Relaxed point defects in CaAgAs (P-62m)

Each is one defect in a periodic cell, named by the atoms that it adds and removes. Nearby atoms may have rearranged, and its site needn't be the most stable one. Unless it was free, the lattice is the bulk crystal's, which may come from another functional.

One Ag vacancy (Ag20As21Ca21), relaxed in r2SCAN:
62
Lattice="-7.2053 0 8.5583 3.6026 -6.24 8.5583 21.6159 0 4.2791" pbc="T T T"
Ca 3.037 -0.001 4.193
As 7.206 -0.003 4.259
Ca 10.179 -0.004 4.289
As 14.401 -0.001 4.283
As 3.613 -2.082 6.406
As 10.808 -2.101 6.431
As 18.011 -2.084 6.412
Ag 15.312 -1.569 6.405
Ag 0.916 -1.528 6.436
Ag 8.104 -1.548 6.393
Ag 12.598 -0.021 6.426
As 3.616 -6.237 8.565
Ca 9.311 -3.692 8.592
Ca 16.526 -3.651 8.555
Ca 2.111 -3.648 8.556
Ca 5.719 -2.571 8.565
Ca 12.919 -2.596 8.559
Ca 20.126 -2.579 8.556
Ca -1.494 -2.539 8.6
Ca 10.174 -0.008 8.565
As 14.41 -0.017 8.565
Ag 1.802 -6.238 10.694
Ag 4.505 -4.659 10.696
Ag 11.714 -4.707 10.698
Ag 18.914 -4.668 10.711
As -0.005 -4.151 10.697
As 14.415 -4.15 10.702
As 7.18 -4.124 10.694
As 21.614 -4.147 10.705
As -3.627 -2.115 10.699
As 3.586 -2.066 10.697
As 10.805 -2.086 10.7
As 18.02 -2.071 10.706
Ag 8.08 -1.556 10.698
Ag 15.325 -1.552 10.711
Ag 0.908 -1.527 10.694
As 3.614 -6.239 12.821
Ca 20.983 -6.237 12.838
Ca 2.111 -3.656 12.838
Ca 9.312 -3.695 12.792
Ca 5.71 -2.586 12.827
Ca 12.917 -2.585 12.839
Ca -1.493 -2.547 12.797
Ca 16.521 -3.66 12.857
Ag 11.707 -4.705 14.945
Ag 1.806 -6.233 14.987
Ag 9.009 -6.238 14.952
Ag -2.689 -4.677 14.98
Ag 4.517 -4.71 14.996
Ag 18.889 -4.684 14.978
As 0.003 -4.155 14.978
As 7.216 -4.162 14.963
As 14.393 -4.175 14.986
Ag 15.314 -1.58 14.979
As 3.61 -6.236 17.13
Ca 6.588 -6.238 17.103
As 10.8 -6.224 17.122
Ca 20.992 -6.232 17.118
Ca 16.523 -3.663 17.111
Ca -0.566 -6.236 17.197
Ag 8.997 -6.226 19.254
Ag 16.212 -6.236 19.263
